Relaxed structures from a DFT study of these cases:
- an O vacancy near the interface of amorphous HfO2 on amorphous InGaZnO4
- an O vacancy with added F near the interface of amorphous HfO2 on amorphous InGaZnO4

They can include metastable forms and reference structures, such as a clean host or a free molecule. Learned potentials proposed many of the starting structures, and made any amorphous part.

A periodic cell (FGa20Hf40In20O159Zn20, charge +1), relaxed in r2SCAN:
260
Lattice="11 0 0 0 11 0 0 0 26.3517" pbc="T T T"
O 7.881 1.019 0.035
O 6.086 8.367 0.103
In 1.854 9.28 0.241
O 5.216 0.041 0.432
O 4.55 5.576 0.399
In 9.455 2.253 0.839
Ga 0.987 4.454 0.806
O 3.481 8.131 0.784
O 10.455 5.606 0.897
Zn 5.299 1.999 0.979
O 0.429 7.968 1.297
O 7.605 9.782 1.545
Zn 7.063 7.507 1.586
In 1.922 1.114 1.698
O 7.254 5.425 1.742
In 4.889 9.501 1.794
In 9.68 9.644 1.834
O 0.721 10.401 1.762
Zn 7.283 0.599 2.052
O 3.725 2.072 2.143
O 1.04 3.015 2.119
O 1.943 5.601 2.11
O 6.756 2.444 2.239
Ga 9.091 5.556 2.216
In 3.928 6.35 2.207
O 8.887 7.484 2.221
O 9.286 0.944 2.637
O 9.334 3.713 2.646
O 3.16 10.398 2.714
Ga 0.842 6.944 2.785
O 5.466 7.704 2.789
Zn 6.313 4.165 2.962
Zn 2.937 3.568 3.054
O 5.819 10.849 3.33
O 4.546 4.655 3.447
Ga 1.486 9.858 3.437
Zn 4.182 0.845 3.681
O 10.502 6.006 3.698
Zn 8.246 2.438 3.791
In 0.116 3.921 3.854
O 10.2 9.418 3.885
O 1.639 8.142 4.013
O 1.239 0.597 4.131
In 9.152 7.643 4.516
O 7.688 6.029 4.59
In 10.184 0.406 4.659
O 1.971 4.043 4.692
O 3.728 6.747 4.679
In 5.843 7.239 4.823
Ga 6.847 10.395 4.756
O 6.848 3.259 4.934
O 7.357 8.699 4.921
O 8.168 0.676 5.217
O 3.742 1.907 5.232
O 10.236 2.623 5.211
In 3.701 4.787 5.538
Ga 2.882 8.03 5.684
Zn 5.46 2.143 5.945
Ga 7.276 4.775 5.872
O 3.068 9.89 5.906
In 2.083 0.791 6.088
O 5.908 0.08 6.196
O 5.622 5.492 6.31
O 9.821 7.506 6.526
O 0.108 10.618 6.477
O 4.864 8.245 6.564
Zn 0.336 8.691 6.908
Ga 7.658 0.895 7.05
Ga 10.598 3.071 6.973
O 1.812 7.391 7.053
Ga 4.618 10.04 7.096
O 8.326 4.78 7.388
O 0.041 4.78 7.467
O 0.961 1.91 7.591
O 6.428 2.204 7.632
O 3.277 4.441 7.571
Ga 9.666 6.06 7.598
O 9.183 2.082 7.729
Zn 5.51 6.876 7.727
F 3.417 0.533 7.801
Zn 1.765 5.633 8.015
O 8.397 10.531 8.036
In 10.37 0.329 8.394
O 7.173 7.173 8.677
O 5.489 10.232 8.747
In 7.796 3.305 8.911
O 0.392 9.414 8.859
Zn 2.089 2.119 9.105
Ga 4.367 4.337 9.12
In 7.295 9.167 9.129
Zn 5.418 1.161 9.301
O 4.524 6.233 9.264
O 10.071 6.641 9.365
O 3.957 2.579 9.538
O 6.152 4.353 9.956
O 3.512 8.699 10.003
Ga 1.906 9.56 10.014
O 2.124 5.53 10.104
Ga 10.503 8.314 10.086
O 7.1 1.763 10.217
O 2.072 0.308 10.33
O 10.042 0.894 10.364
In 6.354 6.498 10.547
Ga 3.256 6.92 10.517
O 8.928 3.877 10.612
O 8.973 9.13 10.642
Ga 9.555 5.591 10.802
O 1.387 2.676 10.885
O 1.117 8.153 11.038
O 6.318 8.699 11.002
Ga 4.76 9.711 11.09
O 4.958 0.518 11.19
In 8.279 0.479 11.321
Zn 0.565 0.761 11.572
In 3.383 1.788 11.554
Zn 6.697 3.196 11.644
Ga 1.642 4.363 11.576
O 8.148 6.394 11.658
O 10.921 5.122 11.918
O 4.572 6.654 11.885
O 3.482 3.919 11.982
In 9.698 3.191 12.508
In 8.471 8.429 12.635
O 0.212 10.044 12.597
O 7.865 2.074 12.848
O 4.043 9.322 12.766
Ga 4.452 5.123 12.882
Ga 0.934 8.398 13.008
O 6.162 4.416 13.116
O 7.941 10.46 13.068
O 10.774 1.624 13.234
O 10.304 7.486 13.338
O 2.67 1.051 13.353
O 1.924 6.771 13.395
Zn 5.383 8.178 13.453
O 1.258 3.958 13.573
Zn 7.68 5.73 13.704
O 7.079 7.551 13.835
O 9.351 4.601 14.004
Zn 10.291 10.775 14.028
Hf 0.201 5.717 14.102
Zn 3.229 10.327 14.173
Hf 1.452 2.178 14.478
Hf 7.401 0.945 14.643
O 4.219 5.507 14.681
O 1.77 8.885 14.761
O 5.647 2.251 15.099
Hf 2.933 7.16 15.232
O 4.662 8.214 15.32
Hf 5.62 4.229 15.428
O 8.968 10.89 15.415
O 0.678 0.352 15.545
O 8.443 2.364 15.702
O 7.307 5.178 15.666
O 6.077 10.823 15.742
O 1.624 5.68 15.793
O 2.898 2.648 15.867
O 0.102 2.825 15.931
O 10.187 6.022 15.896
O 3.34 10.731 16.071
Hf 9.172 4.282 16.204
Hf 10.007 1.189 16.59
Hf 4.521 1.255 16.553
Hf 1.291 9.754 16.745
Hf 5.813 9.027 16.772
O 7.509 8.075 16.945
O 2.382 7.861 17.127
O 10.786 8.271 17.153
O 5.359 4.283 17.356
Hf 0.592 6.422 17.437
Hf 1.77 3.363 17.504
O 10.886 4.359 17.652
O 10.485 10.629 17.844
O 5.078 7.409 17.92
O 8.303 4.651 17.97
O 5.859 1.472 18.055
Hf 6.752 6.13 18.172
Hf 9.038 8.775 18.168
O 9.34 2.023 18.313
O 3.469 2.27 18.284
O 2.26 10.273 18.372
O 2.118 5.16 18.545
O 5.112 9.929 18.528
O 7.981 10.437 18.598
O 1.021 1.995 18.681
Hf 3.548 8.509 19.024
Hf 5.229 3.216 19.163
O 8.124 7.202 19.214
Hf 9.843 3.826 19.32
O 10.609 6.135 19.33
Hf 9.677 0.467 19.657
Hf 2.557 0.849 19.704
O 5.851 5.307 19.715
O 1.684 7.786 19.711
Hf 6.327 0.258 19.769
O 9.996 8.912 20.007
O 6.858 2.512 20.175
O 4.567 1.277 20.391
Hf 1.42 5.786 20.383
O 0.511 0.189 20.633
O 8.651 4.814 20.56
O 3.001 9.931 20.639
O 0.451 4.053 20.732
O 4.29 7.615 20.674
O 9.681 2.252 20.795
O 4.169 3.84 20.785
Hf 9.298 6.723 20.923
O 8.136 0.19 20.956
Hf 0.807 9.136 21.079
O 2.276 2.009 21.406
O 6.008 9.932 21.467
Hf 4.725 5.724 21.592
Hf 7.58 3.54 21.75
O 0.204 7.024 21.775
Hf 0.387 2.274 21.89
O 7.939 7.845 21.872
O 2.587 5.935 22
Hf 4.148 2.34 22.307
O 6.571 5.219 22.286
Hf 4.202 9.217 22.258
Hf 7.936 9.792 22.415
O 2.105 8.687 22.643
O 10.133 9.553 22.611
O 4.025 0.22 22.85
O 6.186 2.411 22.864
O 9.031 5.67 22.897
O 5.107 7.399 23.115
O 4.204 4.291 23.188
O 8.716 2.958 23.332
O 0.615 0.855 23.468
O 0.417 3.444 23.547
Hf 1.574 6.947 23.473
Hf 7.346 6.727 23.583
O 8.566 0.109 24.03
O 7.325 8.754 24.141
O 3.297 2.168 24.318
Hf 9.72 4.491 24.439
Hf 10.446 10.439 24.409
O 6.156 0.282 24.522
Hf 7.315 2 24.585
O 3.97 9.251 24.582
O 0.158 6.056 24.676
O 3.003 6.297 24.735
Hf 4.157 0.242 24.856
O 5.995 5.834 24.863
Hf 1.197 2.14 24.997
O 0.659 8.638 24.968
Hf 4.037 4.28 25.146
O 8.6 6.368 25.303
Hf 4.643 7.374 25.291
O 5.627 3.011 25.684
O 8.283 3.596 25.717
Hf 7.278 10.021 25.787
O 10.805 0.897 25.934
O 10.828 3.408 26.01
Hf 10.255 7.291 26.01
O 9.363 9.273 25.988
O 2.394 0.363 26.061
O 2.312 3.712 26.07
Zn 6.831 4.819 26.305

A periodic cell (FGa20Hf40In20O159Zn20, charge +1), relaxed in r2SCAN:
260
Lattice="11 0 0 0 11 0 0 0 26.3517" pbc="T T T"
O 7.867 1.044 0.062
O 6.043 8.409 0.104
In 1.72 9.321 0.226
O 4.387 5.701 0.431
O 5.182 0.092 0.464
Ga 0.873 4.352 0.714
O 3.427 8.266 0.667
In 9.525 2.171 0.871
O 10.379 5.602 0.889
Zn 5.216 2.027 0.972
O 0.214 7.958 1.13
O 7.634 9.77 1.536
Zn 6.981 7.509 1.576
O 7.185 5.441 1.661
In 4.839 9.565 1.808
O 0.737 10.296 1.847
In 1.876 1.051 1.875
In 9.698 9.543 1.857
O 0.757 2.857 1.983
O 1.843 5.379 1.999
Zn 7.251 0.593 2.05
O 3.651 2.167 2.192
Ga 8.995 5.516 2.229
In 3.63 6.609 2.173
O 8.775 7.451 2.328
O 6.585 2.423 2.353
Ga 0.652 6.783 2.498
O 9.218 3.674 2.636
O 9.22 0.903 2.663
Zn 6.153 4.225 2.797
O 5.351 7.74 2.771
O 3.203 10.464 2.811
Zn 2.943 3.791 2.886
O 1.984 7.838 3.177
O 5.848 10.85 3.399
O 4.517 4.897 3.471
Ga 1.639 9.638 3.575
Zn 4.244 0.951 3.689
O 10.462 5.931 3.656
Zn 8.114 2.45 3.791
In 0.091 3.84 3.783
O 10.3 9.288 3.935
O 1.195 0.614 4.059
O 7.666 5.933 4.528
In 9.1 7.591 4.528
In 10.163 0.368 4.579
O 1.992 3.967 4.59
In 5.785 7.082 4.701
Ga 6.812 10.327 4.845
O 3.681 6.797 4.985
O 7.236 8.591 5.018
O 6.807 3.186 5.073
O 8.157 0.602 5.248
O 10.228 2.614 5.202
O 3.741 1.714 5.395
O 2.145 9.504 5.459
In 3.634 4.773 5.561
Ga 7.272 4.75 5.887
In 1.983 0.672 6.019
Zn 5.444 2.11 6.068
Ga 2.961 7.993 6.122
O 5.944 0.033 6.34
O 5.637 5.533 6.328
O 9.889 7.508 6.488
O 10.971 10.73 6.487
O 4.669 8.432 6.824
Zn 0.368 8.793 6.791
Ga 10.661 3.041 6.938
Ga 7.751 0.939 7.075
O 8.345 4.856 7.391
O 1.759 7.391 7.354
O 0.086 4.744 7.466
Ga 4.906 10.078 7.507
O 1.038 1.9 7.591
O 3.278 4.438 7.596
Ga 9.764 6.064 7.566
O 9.223 2.13 7.748
O 6.478 2.192 7.717
Zn 5.552 6.911 7.71
F 3.213 10.851 7.705
Zn 1.758 5.597 8.139
O 8.448 10.571 8.096
In 10.411 0.37 8.436
O 7.168 7.256 8.689
O 0.511 9.495 8.845
In 7.855 3.395 8.916
Zn 2.071 2.209 9.14
O 5.702 10.385 9.089
Ga 4.352 4.401 9.161
O 4.535 6.299 9.255
O 10.171 6.654 9.34
In 7.516 9.176 9.271
Zn 5.548 1.351 9.463
O 3.972 2.598 9.522
Ga 2.073 9.647 9.911
O 6.16 4.4 9.96
Ga 10.71 8.305 10.042
O 3.683 8.796 9.965
O 2.236 5.51 10.145
O 2.175 0.381 10.328
O 7.224 1.892 10.284
O 10.123 0.935 10.397
Ga 3.257 7.028 10.521
O 9.004 3.932 10.609
In 6.358 6.536 10.552
O 9.179 9.085 10.652
Ga 9.601 5.651 10.799
O 1.411 2.723 10.914
O 1.349 8.168 10.984
O 6.459 8.733 11.104
Ga 4.921 9.824 11.099
O 5.082 0.648 11.341
In 8.369 0.591 11.378
Zn 0.654 0.744 11.595
In 3.424 1.828 11.587
Ga 1.688 4.4 11.626
O 8.172 6.422 11.637
Zn 6.765 3.271 11.694
O 10.973 5.193 11.916
O 4.59 6.707 11.88
O 3.52 3.933 12.033
In 9.791 3.239 12.501
In 8.521 8.44 12.607
O 0.289 10.037 12.579
O 4.132 9.383 12.738
O 7.93 2.134 12.893
Ga 4.479 5.181 12.883
Ga 1.02 8.405 12.991
O 6.193 4.48 13.12
O 8.045 10.488 13.056
O 10.785 1.613 13.218
O 2.655 1.041 13.338
O 10.372 7.514 13.317
O 1.98 6.766 13.388
Zn 5.444 8.217 13.445
O 1.237 3.958 13.571
Zn 7.718 5.771 13.724
O 7.142 7.593 13.85
O 9.378 4.632 13.995
Zn 10.299 10.76 13.994
Hf 0.221 5.747 14.11
Zn 3.284 10.335 14.159
Hf 1.456 2.166 14.481
Hf 7.426 0.973 14.647
O 4.242 5.524 14.688
O 1.82 8.889 14.744
O 5.662 2.267 15.076
Hf 2.968 7.167 15.24
O 4.686 8.238 15.296
Hf 5.641 4.241 15.42
O 8.988 10.903 15.407
O 0.69 0.355 15.527
O 8.449 2.378 15.715
O 7.322 5.197 15.67
O 6.094 10.838 15.726
O 2.904 2.66 15.848
O 1.634 5.694 15.789
O 0.107 2.833 15.918
O 10.194 6.042 15.895
O 3.356 10.748 16.054
Hf 9.187 4.293 16.201
Hf 4.53 1.273 16.533
Hf 10.021 1.193 16.587
Hf 1.298 9.759 16.724
Hf 5.83 9.041 16.761
O 7.515 8.071 16.918
O 2.397 7.87 17.118
O 10.799 8.28 17.13
O 5.36 4.28 17.342
Hf 0.597 6.434 17.436
Hf 1.769 3.37 17.488
O 10.882 4.362 17.644
O 10.486 10.626 17.825
O 5.082 7.409 17.891
O 5.855 1.476 18.039
O 8.301 4.642 17.958
Hf 9.036 8.774 18.137
Hf 6.742 6.123 18.157
O 9.329 2.01 18.302
O 3.466 2.281 18.266
O 2.259 10.277 18.348
O 2.112 5.166 18.538
O 5.107 9.925 18.512
O 1.019 1.988 18.642
O 7.965 10.426 18.564
Hf 3.544 8.507 19.004
Hf 5.214 3.218 19.159
O 8.11 7.204 19.195
Hf 9.829 3.808 19.307
O 10.586 6.142 19.311
Hf 9.661 0.444 19.644
Hf 6.31 0.255 19.749
Hf 2.556 0.85 19.683
O 5.836 5.3 19.698
O 1.661 7.785 19.675
O 9.977 8.937 19.974
O 6.842 2.508 20.163
O 4.557 1.278 20.371
Hf 1.387 5.782 20.368
O 8.629 4.798 20.539
O 0.506 0.182 20.609
O 4.263 7.601 20.646
O 2.992 9.932 20.61
O 0.433 4.043 20.71
O 9.681 2.228 20.765
O 4.154 3.835 20.785
O 8.107 0.181 20.93
Hf 9.261 6.711 20.906
Hf 0.792 9.133 21.035
O 2.267 2.003 21.381
O 5.982 9.926 21.439
Hf 4.676 5.724 21.583
Hf 7.54 3.541 21.732
O 0.166 7.03 21.745
Hf 0.378 2.247 21.869
O 7.898 7.834 21.854
O 2.552 5.939 21.98
Hf 4.178 9.227 22.245
Hf 4.122 2.338 22.316
O 6.516 5.204 22.279
Hf 7.895 9.783 22.392
O 2.077 8.693 22.598
O 10.069 9.555 22.568
O 4.022 0.227 22.834
O 6.159 2.42 22.871
O 8.966 5.655 22.863
O 5.085 7.389 23.083
O 4.152 4.291 23.204
O 8.707 2.902 23.262
O 0.602 0.82 23.448
Hf 1.532 6.964 23.445
O 0.406 3.406 23.514
Hf 7.255 6.723 23.55
O 8.512 0.117 24.017
O 7.258 8.758 24.117
O 3.259 2.125 24.294
Hf 9.692 4.422 24.343
Hf 10.397 10.42 24.368
O 3.955 9.265 24.506
O 6.117 0.299 24.559
Hf 7.303 1.99 24.572
O 0.1 6.02 24.601
O 2.952 6.336 24.7
Hf 4.119 0.24 24.857
O 5.893 5.842 24.873
O 0.609 8.628 24.883
Hf 1.198 2.071 24.994
Hf 4 4.345 25.169
O 8.488 6.339 25.267
Hf 4.58 7.417 25.297
O 8.25 3.587 25.626
O 5.573 3.063 25.713
Hf 7.271 10.02 25.783
O 10.789 0.816 25.921
O 10.75 3.352 25.919
Hf 10.157 7.269 25.866
O 9.302 9.247 25.908
O 2.263 3.69 26.016
O 2.375 0.386 26.106
Zn 6.874 4.84 26.209

A periodic cell (FGa20Hf40In20O159Zn20, charge +1), relaxed in HSE06:
260
Lattice="11 0 0 0 11 0 0 0 26.3517" pbc="T T T"
O 7.876 1.059 0.065
O 6.048 8.426 0.106
In 1.716 9.329 0.235
O 4.377 5.722 0.42
O 5.184 0.098 0.472
Ga 0.875 4.349 0.718
O 3.424 8.284 0.66
In 9.533 2.158 0.871
O 10.395 5.611 0.876
Zn 5.217 2.03 0.98
O 0.203 7.966 1.134
O 7.673 9.777 1.518
Zn 6.976 7.492 1.565
O 7.193 5.429 1.651
In 4.844 9.564 1.796
In 1.879 1.048 1.878
In 9.707 9.512 1.864
O 0.739 10.294 1.854
O 0.79 2.865 1.997
O 1.849 5.391 1.987
Zn 7.262 0.589 2.054
O 3.643 2.162 2.195
Ga 9.006 5.512 2.206
In 3.625 6.619 2.152
O 8.767 7.435 2.33
O 6.575 2.419 2.374
Ga 0.653 6.782 2.492
O 9.238 3.68 2.618
O 9.218 0.935 2.682
Zn 6.159 4.229 2.805
O 5.342 7.737 2.754
O 3.213 10.463 2.792
Zn 2.944 3.793 2.886
O 1.984 7.84 3.161
O 5.862 10.826 3.393
O 4.516 4.912 3.468
O 10.468 5.924 3.641
Ga 1.673 9.64 3.566
Zn 4.259 0.943 3.677
Zn 8.131 2.46 3.783
In 0.095 3.842 3.783
O 10.245 9.28 3.933
O 1.19 0.593 4.059
O 7.656 5.918 4.53
In 9.08 7.574 4.524
In 10.163 0.348 4.577
O 1.993 3.989 4.587
In 5.785 7.059 4.671
Ga 6.819 10.307 4.844
O 3.695 6.819 4.984
O 7.215 8.565 5.008
O 6.827 3.177 5.085
O 10.247 2.612 5.196
O 8.169 0.563 5.261
O 3.751 1.675 5.392
O 2.156 9.506 5.442
In 3.616 4.813 5.548
Ga 7.265 4.745 5.896
In 1.983 0.66 6.006
Zn 5.458 2.09 6.062
Ga 2.961 8.005 6.121
O 5.954 0.014 6.337
O 5.634 5.538 6.316
O 9.877 7.468 6.474
O 10.972 10.71 6.483
Zn 0.348 8.765 6.79
Ga 10.671 3.018 6.936
O 4.644 8.435 6.854
Ga 7.756 0.914 7.076
O 1.747 7.369 7.315
O 8.338 4.837 7.4
O 0.083 4.72 7.478
Ga 4.902 10.083 7.502
O 1.045 1.877 7.574
O 3.298 4.447 7.576
Ga 9.763 6.036 7.566
O 9.233 2.11 7.747
O 6.493 2.167 7.721
Zn 5.538 6.913 7.707
F 3.219 10.862 7.69
Zn 1.763 5.587 8.145
O 8.439 10.555 8.111
In 10.402 0.34 8.424
O 7.139 7.272 8.7
O 0.49 9.469 8.842
In 7.87 3.359 8.918
Zn 2.083 2.165 9.132
Ga 4.404 4.37 9.113
O 5.688 10.369 9.086
O 4.535 6.262 9.257
O 10.137 6.635 9.344
In 7.492 9.179 9.288
Zn 5.553 1.332 9.477
O 3.98 2.595 9.507
O 6.185 4.392 9.927
Ga 2.032 9.624 9.943
Ga 10.675 8.289 10.037
O 3.644 8.776 10.002
O 2.182 5.557 10.16
O 2.162 0.362 10.325
O 7.228 1.875 10.299
O 10.122 0.903 10.38
In 6.36 6.532 10.544
Ga 3.283 6.999 10.519
O 8.975 3.915 10.64
O 9.153 9.07 10.655
Ga 9.582 5.634 10.806
O 1.43 2.72 10.901
O 1.283 8.186 11.002
O 6.435 8.729 11.103
Ga 4.897 9.811 11.11
O 5.041 0.637 11.329
In 8.393 0.608 11.397
Zn 0.647 0.752 11.592
In 3.413 1.838 11.579
Ga 1.68 4.399 11.613
O 8.158 6.416 11.634
Zn 6.797 3.286 11.689
O 10.954 5.169 11.919
O 4.604 6.685 11.872
O 3.512 3.938 12.022
In 9.786 3.255 12.536
In 8.521 8.448 12.607
O 0.289 10.055 12.601
O 4.138 9.382 12.758
O 7.944 2.137 12.905
Ga 4.478 5.17 12.883
Ga 0.996 8.412 12.992
O 6.187 4.473 13.125
O 8.053 10.497 13.055
O 10.797 1.639 13.217
O 2.662 1.065 13.336
O 10.358 7.517 13.315
O 1.965 6.786 13.394
Zn 5.456 8.232 13.466
O 1.244 3.972 13.572
Zn 7.706 5.78 13.728
O 7.158 7.608 13.846
O 9.38 4.646 14.008
Zn 10.317 10.786 14.013
Hf 0.224 5.756 14.11
Zn 3.265 10.35 14.155
Hf 1.466 2.183 14.483
Hf 7.435 0.982 14.663
O 4.24 5.529 14.682
O 1.811 8.898 14.753
O 5.672 2.277 15.106
Hf 2.963 7.183 15.238
O 4.693 8.232 15.314
Hf 5.634 4.251 15.434
O 8.993 10.925 15.415
O 0.695 0.368 15.533
O 8.47 2.39 15.72
O 7.32 5.193 15.664
O 6.098 10.845 15.735
O 1.635 5.714 15.786
O 2.911 2.668 15.856
O 0.13 2.84 15.93
O 10.202 6.046 15.898
O 3.356 10.759 16.055
Hf 9.18 4.312 16.204
Hf 4.534 1.273 16.547
Hf 10.033 1.208 16.596
Hf 1.306 9.765 16.731
Hf 5.833 9.046 16.774
O 7.515 8.074 16.942
O 2.398 7.88 17.12
O 10.804 8.285 17.14
O 5.372 4.304 17.357
Hf 0.598 6.437 17.434
Hf 1.77 3.373 17.493
O 10.879 4.367 17.651
O 10.49 10.633 17.82
O 5.092 7.425 17.911
O 8.303 4.658 17.962
O 5.857 1.488 18.053
Hf 9.043 8.781 18.146
Hf 6.745 6.136 18.185
O 9.336 2.005 18.311
O 3.473 2.291 18.269
O 2.268 10.28 18.355
O 2.102 5.175 18.536
O 5.108 9.939 18.512
O 1.031 1.991 18.645
O 7.97 10.429 18.573
Hf 3.546 8.52 19.016
Hf 5.218 3.223 19.167
O 8.125 7.216 19.215
Hf 9.832 3.797 19.309
O 10.59 6.156 19.318
Hf 9.673 0.43 19.653
Hf 2.561 0.856 19.689
O 5.837 5.309 19.716
O 1.669 7.792 19.682
Hf 6.318 0.265 19.755
O 9.989 8.998 19.971
O 6.84 2.518 20.18
O 4.559 1.286 20.375
Hf 1.381 5.791 20.365
O 8.633 4.79 20.538
O 0.528 0.194 20.616
O 2.998 9.938 20.615
O 0.428 4.051 20.712
O 4.263 7.612 20.659
O 9.705 2.217 20.761
O 4.169 3.84 20.795
O 8.111 0.187 20.934
Hf 9.263 6.693 20.915
Hf 0.802 9.143 21.037
O 2.277 2.015 21.384
O 5.993 9.93 21.442
Hf 4.672 5.731 21.595
Hf 7.53 3.562 21.745
O 0.168 7.042 21.741
Hf 0.388 2.25 21.869
O 7.924 7.837 21.868
O 2.547 5.941 21.976
Hf 4.188 9.233 22.247
Hf 4.128 2.342 22.32
O 6.513 5.223 22.288
Hf 7.905 9.786 22.393
O 2.083 8.697 22.599
O 10.077 9.568 22.575
O 4.036 0.235 22.841
O 6.163 2.437 22.887
O 8.958 5.64 22.858
O 5.09 7.398 23.087
O 4.149 4.295 23.207
O 8.706 2.908 23.257
Hf 1.54 6.97 23.438
O 0.603 0.83 23.454
O 0.402 3.402 23.522
Hf 7.259 6.733 23.555
O 8.513 0.119 24.024
O 7.259 8.769 24.114
O 3.26 2.125 24.301
Hf 9.696 4.424 24.343
Hf 10.403 10.425 24.372
O 3.968 9.274 24.498
O 6.121 0.314 24.575
Hf 7.311 1.995 24.572
O 0.104 6.029 24.584
O 2.961 6.349 24.691
Hf 4.125 0.244 24.862
O 5.899 5.862 24.88
O 0.623 8.639 24.895
Hf 1.2 2.076 24.996
Hf 3.993 4.362 25.167
O 8.506 6.349 25.253
Hf 4.585 7.432 25.295
O 8.251 3.593 25.61
O 5.564 3.089 25.732
Hf 7.287 10.029 25.779
O 10.796 0.819 25.924
O 10.746 3.347 25.933
Hf 10.17 7.274 25.853
O 9.313 9.244 25.891
O 2.256 3.703 26.006
O 2.376 0.382 26.113
Zn 6.861 4.821 26.204
